Relaxed structures from a DFT study of interstitial H in amorphous InGaZnO4

They can include metastable forms and reference structures, such as a clean host or a free molecule. Learned potentials proposed many of the starting structures, and made any amorphous part.

A periodic cell (Ga24HIn24O96Zn24, charge +1), relaxed in r2SCAN:
169
Lattice="12.9229 0 0 0 12.9229 0 0 0 12.9229" pbc="T T T"
O 1.874 6.823 0.022
O 5.796 0.664 0.091
Ga 11.184 1.99 0.085
O 9.687 3.046 0.143
O 8.514 8.322 0.105
Ga 6.965 5.002 0.178
Ga 12.695 10.793 0.29
In 3.768 0.455 0.663
O 1.616 3.965 0.731
O 11.231 9.848 0.773
O 10.808 0.221 0.866
O 8.636 5.548 0.896
O 6.367 10.401 0.851
Ga 9.653 7.08 1.004
In 6.731 8.368 1.126
Ga 3.378 4.213 1.247
O 3.365 11.043 1.315
O 4.722 7.952 1.421
O 8.043 12.741 1.45
O 0.368 11.816 1.623
Ga 0.139 0.729 1.699
O 12.095 2.349 1.703
O 6.862 3.789 1.71
Zn 6.581 0.933 1.862
Ga 1.804 6.936 1.888
O 2.046 0.938 1.962
In 12.785 4.382 1.973
Ga 5.127 11.02 1.997
In 9.039 3.832 2.093
Ga 9.626 0.008 2.277
O 3.169 5.748 2.326
O 4.933 12.778 2.461
O 10.258 7.635 2.621
Zn 2.102 11.823 2.568
O 3.966 3.149 2.68
O 2.248 8.55 2.679
Zn 10.892 9.505 2.658
O 0.357 6.282 2.777
O 10.888 4.378 2.952
O 7.212 7.547 3.057
Ga 4.072 8.45 3.056
O 9.448 1.683 3.248
Ga 5.765 3.423 3.169
O 10.275 11.524 3.275
H 7.554 8.331 3.549
O 5.043 9.959 3.457
O 12.626 0.7 3.598
O 6.394 1.755 3.665
In 2.181 2.231 3.748
In 11.433 2.4 3.865
O 0.548 3.454 3.856
Zn 10.582 6.174 3.923
O 8.721 5.114 4.132
Zn 3.996 5.7 4.06
Zn 1.273 9.379 4.135
O 12.22 9.758 4.087
O 5.76 4.944 4.179
Zn 5.022 0.447 4.339
O 1.617 11.285 4.288
Ga 7.169 6.11 4.359
O 4.379 7.563 4.592
In 12.34 11.856 4.565
Zn 8.071 1.387 4.725
Zn 0.826 6.251 4.703
O 8.023 9.691 4.704
Zn 9.165 11.256 4.834
O 3.25 0.969 4.853
Zn 6.01 10.087 5.085
O 2.607 5.608 5.448
O 12.11 5.589 5.473
O 10.34 7.579 5.511
O 1.147 8.046 5.609
O 5.005 11.948 5.638
Zn 9.322 4.06 5.689
Zn 11.907 8.706 5.672
Ga 8.684 8.354 5.801
O 8.065 12.622 5.776
O 7.85 2.85 5.931
O 11.036 2.921 5.865
O 7.308 7.094 5.896
Zn 12.876 3.864 5.952
Zn 3.109 7.577 6.009
In 2.696 12.194 5.969
O 10.779 11.817 6.058
O 1.752 3.02 6.354
O 0.611 12.764 6.414
Ga 2.844 4.433 6.842
O 2.568 10.285 6.787
Zn 11.011 6.199 6.921
Zn 6.429 12.057 6.907
O 5.925 9.8 6.971
O 4.529 3.827 7.316
Zn 1.205 9.143 7.404
O 12.251 9.632 7.359
O 9.722 4.813 7.513
Ga 7.641 2.286 7.632
O 8.64 8.82 7.566
In 9.336 12.472 7.557
In 0.999 1.587 7.749
O 4.048 7.77 7.732
Zn 4.156 9.884 7.705
O 2.929 0.592 7.844
In 6.56 8.025 7.819
In 12.267 11.739 7.754
O 6.256 1.067 7.86
O 12.783 3.541 8.1
O 9.231 1.517 8.175
In 10.842 2.826 8.187
In 4.42 1.991 8.305
O 2.259 5.404 8.322
O 12.02 0.916 8.537
O 11.312 7.2 8.483
In 10.412 9.139 8.625
O 7.55 11.815 8.594
Zn 5.747 4.664 8.664
O 6.923 6.217 8.813
O 7.448 3.62 8.878
Ga 8.551 5.132 8.923
O 10.454 11.27 8.852
Ga 2.934 7.012 8.975
O 1.415 8.101 9.089
Zn 0.78 4.628 9.317
O 4.02 10.824 9.385
O 0.817 11.724 9.44
Ga 12.667 7.51 9.663
Ga 6.473 12.921 9.706
In 2.865 12.55 9.818
O 6.255 8.726 9.904
O 4.751 0.763 10.041
O 4.702 3.54 10.013
O 1.526 1.471 10.071
O 10.265 3.708 10.092
Zn 8.129 10.65 10.103
O 9.04 8.949 10.296
O 11.87 9.005 10.414
In 12.587 0.44 10.521
O 8.958 5.938 10.528
O 3.78 6.482 10.52
Zn 0.371 10.264 10.546
O 12.812 5.924 10.572
Ga 5.171 10.054 10.579
O 7.394 1.18 10.762
In 7.609 7.458 10.911
O 1.881 4.307 11.006
Ga 3.719 4.689 11.004
O 6.4 11.406 10.952
In 8.8 2.616 11.11
O 10.548 1.117 11.299
In 10.775 5.334 11.426
In 5.611 2.187 11.561
O 11.96 11.633 11.672
O 7.053 3.726 11.814
O 4.048 9.29 11.855
O 9.01 11.187 11.886
O 2.893 12.271 11.924
In 1.715 2.426 12.001
In 10.275 9.16 11.981
Ga 10.295 12.388 12.14
Ga 0.879 5.428 12.225
O 1.139 9.916 12.318
O 0.053 1.322 12.498
O 6.35 6.72 12.497
O 10.829 7.125 12.505
In 4.073 7.209 12.514
Ga 2.847 10.515 12.542
O 3.669 2.368 12.651
O 12.225 4.63 12.798
O 4.316 4.995 12.751
Zn 7.231 11.878 12.762

A periodic cell (Ga24HIn24O96Zn24, charge +1), relaxed in HSE06:
169
Lattice="12.9229 0 0 0 12.9229 0 0 0 12.9229" pbc="T T T"
O 1.869 6.819 0.034
O 5.782 0.677 0.08
Ga 11.191 1.978 0.093
O 8.505 8.319 0.099
O 9.679 3.001 0.182
Ga 7.005 5.003 0.181
Ga 12.716 10.775 0.271
In 3.769 0.447 0.638
O 1.611 3.968 0.735
O 11.25 9.839 0.751
O 10.84 0.209 0.883
O 8.684 5.538 0.875
O 6.385 10.39 0.884
Ga 9.665 7.089 0.993
In 6.73 8.359 1.133
Ga 3.364 4.244 1.249
O 3.371 11.038 1.301
O 4.725 7.954 1.409
O 8.067 12.766 1.417
O 0.391 11.808 1.587
Ga 0.123 0.707 1.701
O 12.112 2.342 1.699
O 6.896 3.825 1.73
Zn 6.58 0.912 1.847
O 2.042 0.926 1.948
Ga 1.796 6.935 1.894
In 12.789 4.368 1.979
Ga 5.118 11.007 2
In 9.061 3.837 2.093
Ga 9.635 0.008 2.276
O 3.172 5.764 2.333
O 4.927 12.768 2.442
O 10.275 7.642 2.6
Zn 10.885 9.535 2.649
Zn 2.101 11.815 2.557
O 3.973 3.17 2.664
O 2.242 8.546 2.679
O 0.367 6.257 2.786
O 10.898 4.359 2.956
Ga 4.065 8.439 3.046
O 7.223 7.542 3.051
O 9.459 1.673 3.249
Ga 5.776 3.427 3.156
O 10.234 11.5 3.258
H 7.55 8.324 3.549
O 5.028 9.947 3.456
O 12.566 0.661 3.574
O 6.385 1.753 3.645
In 2.205 2.223 3.691
O 0.564 3.41 3.845
In 11.44 2.389 3.861
Zn 10.582 6.18 3.913
O 8.74 5.12 4.138
Zn 4.001 5.688 4.071
Zn 1.268 9.389 4.133
O 12.219 9.783 4.093
O 5.772 4.938 4.175
Zn 5 0.443 4.321
O 1.618 11.299 4.289
Ga 7.181 6.101 4.359
O 4.363 7.554 4.578
In 12.353 11.858 4.603
Zn 8.067 1.398 4.712
Zn 0.824 6.25 4.72
O 8.019 9.683 4.712
O 3.231 0.978 4.845
Zn 9.154 11.257 4.831
Zn 6 10.083 5.091
O 2.608 5.591 5.459
O 12.119 5.579 5.493
O 10.347 7.586 5.51
O 1.15 8.057 5.61
O 5.005 11.951 5.633
Zn 9.336 4.043 5.695
Zn 11.905 8.725 5.675
Ga 8.685 8.347 5.795
O 8.072 12.632 5.774
O 7.851 2.851 5.926
O 11.04 2.906 5.853
O 7.315 7.092 5.886
Zn 12.856 3.841 5.969
Zn 3.111 7.553 6.008
In 2.684 12.211 5.971
O 10.78 11.828 6.062
O 1.72 3.023 6.411
O 0.6 12.766 6.428
O 2.561 10.327 6.81
Ga 2.82 4.427 6.863
Zn 10.998 6.198 6.924
Zn 6.428 12.106 6.896
O 5.915 9.778 6.976
O 4.495 3.811 7.333
Zn 1.205 9.158 7.399
O 12.249 9.656 7.361
O 9.723 4.803 7.533
In 9.334 12.487 7.542
Ga 7.639 2.294 7.626
O 8.654 8.803 7.56
O 3.999 7.781 7.739
Zn 4.147 9.879 7.713
O 6.251 1.084 7.849
In 0.989 1.58 7.778
In 6.593 8.041 7.829
In 12.255 11.748 7.769
O 2.924 0.599 7.853
O 9.235 1.526 8.147
O 12.751 3.526 8.139
In 10.827 2.832 8.23
In 4.419 1.983 8.308
O 2.242 5.412 8.335
O 11.32 7.225 8.468
O 12.02 0.907 8.562
In 10.412 9.144 8.622
O 7.552 11.842 8.59
Zn 5.729 4.659 8.651
O 6.905 6.216 8.768
O 10.427 11.267 8.83
O 7.433 3.632 8.853
Ga 8.514 5.149 8.904
Ga 2.908 7.021 8.987
O 1.395 8.114 9.096
Zn 0.764 4.633 9.323
O 4.038 10.824 9.399
O 0.819 11.73 9.438
Ga 6.48 0 9.718
Ga 12.654 7.52 9.666
In 2.873 12.544 9.813
O 6.266 8.7 9.918
O 4.759 0.76 10.029
O 4.691 3.546 10.026
O 1.532 1.462 10.077
O 10.261 3.69 10.144
Zn 8.177 10.69 10.097
O 9.048 8.964 10.296
O 11.864 9.016 10.409
In 12.601 0.44 10.531
O 8.949 5.951 10.503
O 3.749 6.485 10.53
Zn 0.386 10.257 10.533
O 12.796 5.936 10.573
Ga 5.196 10.047 10.576
O 7.387 1.209 10.745
In 7.633 7.478 10.94
O 1.861 4.309 11.016
Ga 3.698 4.691 11.005
O 6.427 11.398 10.951
In 8.802 2.605 11.161
O 10.547 1.106 11.322
In 10.769 5.346 11.412
In 5.605 2.192 11.553
O 11.982 11.64 11.671
O 7.058 3.711 11.837
O 4.075 9.286 11.856
O 9.043 11.186 11.894
O 2.913 12.257 11.91
In 1.714 2.431 11.997
In 10.279 9.164 11.973
Ga 0.865 5.435 12.232
Ga 10.326 12.382 12.159
O 1.161 9.912 12.299
O 0.052 1.343 12.479
O 6.368 6.707 12.509
O 10.808 7.136 12.473
In 4.073 7.205 12.513
Ga 2.866 10.507 12.529
O 3.656 2.35 12.628
O 4.288 5.004 12.745
O 12.21 4.667 12.815
Zn 7.255 11.844 12.773

A periodic cell (Ga24HIn24O96Zn24, charge +1), relaxed in r2SCAN:
169
Lattice="12.9229 0 0 0 12.9229 0 0 0 12.9229" pbc="T T T"
Ga 11.202 1.98 0.029
O 5.797 0.708 0.092
O 9.732 3.076 0.061
O 8.55 8.328 0.089
Ga 6.943 4.982 0.234
Ga 12.725 10.779 0.259
O 1.593 4.005 0.649
In 3.79 0.458 0.678
O 11.275 9.809 0.724
O 10.843 0.21 0.842
Ga 9.729 7.081 0.936
O 8.614 5.609 0.97
O 6.451 10.456 0.976
In 6.784 8.412 1.137
Ga 3.381 4.131 1.185
O 3.414 11.073 1.313
O 4.764 8.048 1.369
O 8.055 12.904 1.4
Ga 0.114 0.698 1.638
O 0.336 11.773 1.64
O 12.072 2.349 1.676
O 6.854 3.714 1.692
Zn 6.59 1.154 1.837
Ga 1.8 6.921 1.846
O 2.023 0.883 1.899
In 12.814 4.357 1.93
In 9.161 3.819 1.976
Ga 5.157 11.071 2.075
O 3.227 5.806 2.19
Ga 9.639 12.901 2.247
Zn 2.098 11.801 2.541
O 4.984 12.846 2.476
O 10.334 7.645 2.557
Zn 10.893 9.557 2.609
H 7.802 6.498 2.655
O 2.259 8.516 2.679
O 3.649 3.238 2.794
O 0.368 6.276 2.802
O 10.938 4.48 2.935
O 7.146 7.174 2.9
Ga 4.069 8.427 2.997
O 10.274 11.464 3.219
O 9.556 1.556 3.309
O 4.959 9.964 3.502
O 12.707 0.722 3.574
Ga 6.701 3.654 3.606
O 6.523 1.804 3.712
In 2.076 2.135 3.717
Zn 3.769 4.94 3.833
Zn 11.087 6.318 3.779
In 11.45 2.405 3.851
O 0.494 3.454 3.861
O 8.402 4.365 3.894
O 12.262 9.742 4.059
Zn 1.304 9.356 4.16
Zn 5.054 0.603 4.335
O 1.65 11.261 4.275
O 5.63 4.902 4.363
Ga 6.243 6.617 4.467
O 4.611 7.482 4.47
In 12.419 11.869 4.536
Zn 0.971 6.3 4.735
O 7.988 9.769 4.706
O 3.237 0.95 4.83
Zn 8.17 1.29 4.763
Zn 9.21 11.245 4.829
Zn 6.044 10.222 5.065
O 2.733 5.516 5.378
O 12.204 5.692 5.442
O 10.286 7.595 5.406
Zn 9.255 3.994 5.606
O 1.529 8.01 5.562
O 5.093 12.03 5.604
Ga 8.6 8.341 5.677
Zn 11.587 8.983 5.659
O 11.046 2.959 5.846
Zn 12.893 3.903 5.913
O 7.193 7.142 5.907
Zn 3.372 7.381 5.939
In 2.753 12.2 5.946
O 8.144 12.576 5.85
O 7.822 2.746 5.983
O 10.849 11.697 6.02
O 1.769 3.01 6.321
O 0.636 12.771 6.372
Ga 2.907 4.371 6.817
Zn 10.968 6.243 6.825
O 2.539 10.391 6.895
O 5.93 9.859 6.976
Zn 6.469 12.03 6.952
O 4.582 3.781 7.322
Zn 1.256 9.041 7.251
O 12.305 9.58 7.315
O 9.682 4.847 7.386
O 8.679 8.772 7.48
In 9.397 12.427 7.593
In 1.023 1.584 7.713
Ga 7.666 2.228 7.69
O 4.146 7.749 7.697
Zn 4.153 9.892 7.689
In 12.36 11.694 7.728
O 2.951 0.596 7.846
O 6.28 1.017 7.93
In 6.6 8.092 7.854
O 12.805 3.555 8.045
In 10.87 2.818 8.119
O 9.277 1.483 8.198
In 4.448 1.968 8.337
O 2.318 5.397 8.258
O 11.316 7.175 8.434
O 12.053 0.901 8.492
In 10.412 9.108 8.603
Zn 5.785 4.65 8.66
O 7.602 11.796 8.656
Ga 8.561 5.166 8.834
O 6.932 6.223 8.785
O 10.552 11.231 8.826
O 7.506 3.611 8.898
Ga 2.984 7.006 8.924
O 1.458 8.078 8.999
Zn 0.827 4.625 9.258
O 4.072 10.83 9.385
O 0.846 11.722 9.436
Ga 12.707 7.506 9.573
Ga 6.491 12.913 9.747
In 2.888 12.537 9.811
O 6.32 8.752 9.934
O 4.733 3.538 10.011
O 10.322 3.697 10.019
O 4.76 0.765 10.084
O 1.537 1.469 10.058
Zn 8.102 10.614 10.158
O 9.059 8.929 10.269
O 11.913 8.987 10.357
In 12.599 0.429 10.487
O 8.997 5.931 10.456
O 12.855 5.926 10.501
O 3.804 6.499 10.491
Zn 0.411 10.244 10.523
Ga 5.192 10.056 10.595
O 7.414 1.197 10.774
In 7.64 7.42 10.932
In 8.806 2.663 11.027
O 1.907 4.301 10.952
Ga 3.739 4.707 10.966
O 6.405 11.415 11.013
O 10.568 1.108 11.265
In 10.835 5.341 11.31
In 5.636 2.222 11.578
O 11.978 11.62 11.647
O 7.083 3.76 11.811
In 10.312 9.172 11.93
O 4.071 9.285 11.853
O 9.031 11.172 11.898
O 2.911 12.281 11.922
In 1.734 2.42 11.966
Ga 10.313 12.382 12.113
Ga 0.898 5.425 12.183
O 1.184 9.924 12.298
O 10.848 7.123 12.413
O 0.071 1.31 12.483
O 6.372 6.716 12.511
In 4.094 7.189 12.523
Ga 2.891 10.527 12.543
O 3.666 2.413 12.716
O 12.22 4.657 12.75
O 4.328 4.988 12.713
Zn 7.231 11.939 12.811
O 1.856 6.851 12.9

A periodic cell (Ga24HIn24O96Zn24, charge +1), relaxed in HSE06:
169
Lattice="12.9229 0 0 0 12.9229 0 0 0 12.9229" pbc="T T T"
Ga 11.202 1.968 0.041
O 5.779 0.73 0.089
O 9.726 3.047 0.098
O 8.544 8.332 0.094
Ga 6.968 4.988 0.233
Ga 12.742 10.766 0.239
In 3.786 0.462 0.665
O 1.578 4.013 0.65
O 11.294 9.799 0.699
O 10.859 0.198 0.853
Ga 9.735 7.095 0.934
O 8.631 5.62 0.974
O 6.45 10.446 0.991
In 6.778 8.409 1.128
Ga 3.361 4.152 1.184
O 3.414 11.068 1.306
O 4.767 8.033 1.356
O 8.067 12.915 1.374
Ga 0.103 0.68 1.644
O 0.358 11.768 1.604
O 12.082 2.338 1.676
O 6.877 3.742 1.693
Zn 6.59 1.134 1.833
Ga 1.791 6.917 1.849
O 2.018 0.879 1.898
In 12.814 4.34 1.933
In 9.172 3.841 1.979
Ga 5.144 11.06 2.074
O 3.219 5.812 2.195
Ga 9.638 12.891 2.244
O 10.363 7.648 2.543
Zn 2.096 11.802 2.535
O 4.975 12.836 2.462
H 7.792 6.499 2.625
Zn 10.895 9.577 2.596
O 2.26 8.505 2.679
O 3.638 3.254 2.784
O 0.373 6.253 2.809
O 10.95 4.463 2.933
O 7.15 7.178 2.886
Ga 4.069 8.41 2.983
O 10.217 11.428 3.191
O 9.567 1.522 3.323
O 4.958 9.945 3.492
O 12.658 0.68 3.558
Ga 6.716 3.649 3.597
O 6.518 1.804 3.701
In 2.094 2.134 3.685
In 11.449 2.382 3.847
Zn 3.786 4.952 3.834
Zn 11.12 6.316 3.761
O 0.494 3.408 3.855
O 8.421 4.33 3.894
O 12.266 9.772 4.064
Zn 1.304 9.362 4.153
Zn 5.039 0.598 4.324
O 5.653 4.905 4.344
O 1.659 11.272 4.279
Ga 6.252 6.621 4.456
O 4.609 7.462 4.452
In 12.449 11.872 4.583
O 7.984 9.768 4.731
O 3.22 0.954 4.829
Zn 8.167 1.293 4.76
Zn 0.976 6.299 4.753
Zn 9.204 11.248 4.822
Zn 6.035 10.216 5.069
O 2.738 5.501 5.387
O 12.209 5.684 5.447
O 10.292 7.615 5.411
Zn 9.265 3.963 5.619
O 1.536 8.017 5.558
O 5.091 12.031 5.602
Ga 8.601 8.34 5.684
Zn 11.584 9.01 5.661
O 11.051 2.939 5.839
Zn 12.875 3.881 5.914
O 7.189 7.154 5.897
Zn 3.377 7.373 5.933
O 8.149 12.576 5.855
O 7.817 2.737 5.986
O 10.855 11.706 6.018
In 2.751 12.21 5.952
O 1.744 3.013 6.363
O 0.635 12.767 6.393
Ga 2.89 4.365 6.831
Zn 10.959 6.249 6.819
O 2.552 10.408 6.893
Zn 6.472 12.046 6.948
O 5.928 9.853 6.986
Zn 1.263 9.059 7.245
O 4.555 3.766 7.342
O 12.313 9.607 7.315
O 9.688 4.842 7.399
O 8.684 8.754 7.489
In 9.396 12.435 7.581
In 1.018 1.58 7.735
Ga 7.666 2.228 7.693
O 4.121 7.753 7.7
Zn 4.151 9.891 7.707
In 12.352 11.703 7.746
O 2.947 0.607 7.861
O 6.278 1.024 7.933
In 6.615 8.101 7.857
In 10.863 2.82 8.148
O 12.783 3.54 8.073
O 9.286 1.487 8.171
In 4.451 1.961 8.346
O 2.308 5.4 8.266
O 11.327 7.204 8.414
O 12.06 0.896 8.516
In 10.409 9.111 8.605
Zn 5.775 4.645 8.657
O 7.609 11.819 8.66
Ga 8.539 5.174 8.82
O 6.922 6.227 8.756
O 10.533 11.226 8.802
O 7.494 3.622 8.874
Ga 2.97 7.01 8.926
O 1.447 8.082 8.997
Zn 0.815 4.632 9.259
O 4.076 10.832 9.403
O 0.85 11.732 9.438
Ga 12.7 7.516 9.57
Ga 6.498 -0.001 9.755
In 2.894 12.539 9.816
O 6.323 8.737 9.937
O 4.724 3.543 10.028
O 4.766 0.767 10.08
O 1.542 1.464 10.071
O 10.31 3.685 10.055
Zn 8.132 10.642 10.159
O 9.062 8.94 10.274
O 8.995 5.944 10.433
O 11.908 8.995 10.354
In 12.614 0.434 10.499
O 12.838 5.937 10.498
O 3.778 6.5 10.496
Zn 0.419 10.242 10.512
Ga 5.209 10.055 10.595
O 7.408 1.226 10.762
In 7.652 7.429 10.934
O 1.887 4.305 10.961
Ga 3.717 4.709 10.969
O 6.421 11.413 11.011
In 8.81 2.659 11.074
O 10.569 1.103 11.285
In 10.831 5.352 11.297
In 5.633 2.23 11.575
O 11.996 11.631 11.643
O 7.088 3.755 11.823
In 10.312 9.169 11.925
O 4.092 9.286 11.857
O 9.056 11.172 11.902
O 2.932 12.277 11.918
In 1.728 2.429 11.966
Ga 10.337 12.378 12.124
Ga 0.882 5.432 12.187
O 1.203 9.927 12.279
O 10.82 7.127 12.392
O 0.07 1.329 12.472
O 6.386 6.709 12.502
In 4.09 7.188 12.515
Ga 2.906 10.526 12.535
O 3.647 2.411 12.709
O 4.298 5.001 12.71
O 12.203 4.686 12.759
Zn 7.245 11.913 12.82
O 1.847 6.848 12.907

A periodic cell (Ga24HIn24O96Zn24, charge +1), relaxed in r2SCAN:
169
Lattice="12.9229 0 0 0 12.9229 0 0 0 12.9229" pbc="T T T"
Ga 11.204 1.984 0.024
O 5.758 0.718 0.106
O 9.746 3.09 0.059
O 8.494 8.351 0.094
Ga 6.967 4.987 0.23
Ga 12.73 10.749 0.266
In 3.761 0.476 0.681
O 1.579 3.994 0.66
O 10.837 0.221 0.832
O 11.282 9.786 0.765
O 8.663 5.561 0.876
Ga 9.605 7.124 1.044
O 6.463 10.493 1.054
Ga 3.354 4.156 1.201
In 6.783 8.439 1.236
O 3.414 11.116 1.302
O 8.023 0.084 1.371
O 4.776 7.977 1.439
Ga 0.09 0.675 1.645
O 0.336 11.757 1.64
O 12.059 2.327 1.69
O 6.877 3.704 1.696
Zn 6.556 1.251 1.84
O 2.004 0.876 1.889
In 12.825 4.319 1.938
Ga 1.7 6.932 1.857
In 9.166 3.827 1.995
Ga 5.144 11.141 2.087
Ga 9.602 0.066 2.219
O 3.123 5.817 2.237
O 4.972 12.902 2.512
O 2.164 8.544 2.644
Zn 10.841 9.699 2.649
Zn 2.086 11.783 2.56
O 10.07 7.767 2.715
O 3.653 3.247 2.792
O 0.276 6.281 2.846
O 10.959 4.468 2.937
Ga 3.963 8.432 2.985
O 7.314 7.629 3.126
O 10.235 11.572 3.186
O 9.53 1.622 3.305
O 4.767 10.031 3.481
O 12.723 0.719 3.586
Ga 6.72 3.728 3.611
O 6.486 1.874 3.749
In 2.065 2.121 3.685
Zn 3.76 4.932 3.844
Zn 11.247 6.195 3.835
In 11.456 2.39 3.881
O 0.507 3.443 3.865
O 8.434 4.363 3.924
O 12.195 9.797 4.109
O 5.647 5.054 4.226
Zn 1.196 9.349 4.166
O 1.65 11.254 4.301
Zn 5.011 0.681 4.359
Ga 6.222 6.777 4.401
Ga 8.77 7.866 4.382
O 4.572 7.62 4.52
In 12.459 11.897 4.605
O 3.191 0.96 4.842
Zn 8.138 1.329 4.771
Zn 1.008 6.272 4.788
Zn 9.31 11.416 4.862
O 9.253 9.532 5.021
Zn 5.229 10.218 5.244
O 10.321 7.175 5.263
O 2.782 5.508 5.41
O 1.532 8.007 5.534
Zn 9.276 4.004 5.639
O 12.368 5.587 5.601
Zn 11.15 9.016 5.569
O 7.381 7.279 5.71
O 4.986 12.121 5.703
O 8.1 12.57 5.843
O 11.058 2.929 5.868
O 7.833 2.76 6.02
Zn 0.018 3.814 5.982
Zn 3.339 7.385 5.979
In 2.718 12.222 6.009
O 10.873 12.002 6.072
O 1.8 2.989 6.395
O 0.665 12.782 6.423
H 8.814 9.246 6.577
Zn 11.008 6.177 6.846
O 2.584 10.318 6.846
Ga 2.914 4.373 6.858
O 5.876 9.844 6.95
Zn 6.471 12.007 6.944
Zn 1.137 9.068 7.164
O 12.176 9.615 7.176
O 4.605 3.797 7.327
O 9.728 4.775 7.449
O 8.701 9.047 7.546
In 9.382 12.467 7.632
Ga 7.654 2.253 7.726
O 4.114 7.722 7.725
In 6.79 8.082 7.66
In 12.327 11.722 7.738
In 1.028 1.586 7.794
Zn 4.093 9.761 7.84
O 2.963 0.598 7.881
O 6.281 1.023 7.943
O 12.803 3.506 8.121
In 10.855 2.824 8.156
O 9.252 1.503 8.267
In 4.457 1.986 8.348
O 2.297 5.385 8.296
O 11.281 7.198 8.425
O 12.044 0.898 8.532
Zn 5.81 4.694 8.645
O 7.015 6.243 8.675
In 10.481 9.159 8.653
O 7.582 11.793 8.659
O 7.485 3.623 8.944
Ga 8.624 5.127 8.91
Ga 2.93 7.012 8.94
O 10.551 11.277 8.875
O 1.396 8.088 8.954
Zn 0.791 4.634 9.29
O 4.048 10.8 9.442
O 0.846 11.699 9.433
Ga 12.674 7.473 9.578
O 6.345 8.766 9.847
In 2.889 12.538 9.827
Ga 6.482 12.911 9.756
O 4.726 3.574 10.014
O 10.236 3.758 10.041
O 4.757 0.771 10.093
O 1.534 1.452 10.077
Zn 8.113 10.612 10.163
O 9.082 8.932 10.287
O 11.92 8.965 10.396
In 12.597 0.4 10.507
O 12.79 5.917 10.537
O 8.965 5.976 10.518
O 3.748 6.527 10.52
Zn 0.434 10.215 10.523
Ga 5.224 10.026 10.604
O 7.398 1.171 10.811
In 7.6 7.464 10.938
In 8.79 2.633 11.048
O 1.882 4.309 10.969
Ga 3.713 4.725 10.972
O 6.405 11.406 11.027
O 10.56 1.104 11.263
In 10.736 5.339 11.467
In 5.613 2.228 11.581
O 11.974 11.598 11.665
O 7.067 3.745 11.824
O 4.117 9.285 11.904
O 9.019 11.169 11.925
O 2.892 12.287 11.921
In 1.718 2.425 11.973
In 10.298 9.143 11.98
Ga 10.308 12.375 12.111
Ga 0.861 5.429 12.185
O 1.201 9.912 12.301
O 0.063 1.307 12.484
O 6.356 6.716 12.528
Ga 2.903 10.536 12.538
O 10.828 7.127 12.588
In 4.09 7.19 12.557
O 3.65 2.426 12.709
O 4.284 5.009 12.73
O 12.21 4.622 12.772
Zn 7.212 11.973 12.824
O 1.804 6.851 12.92
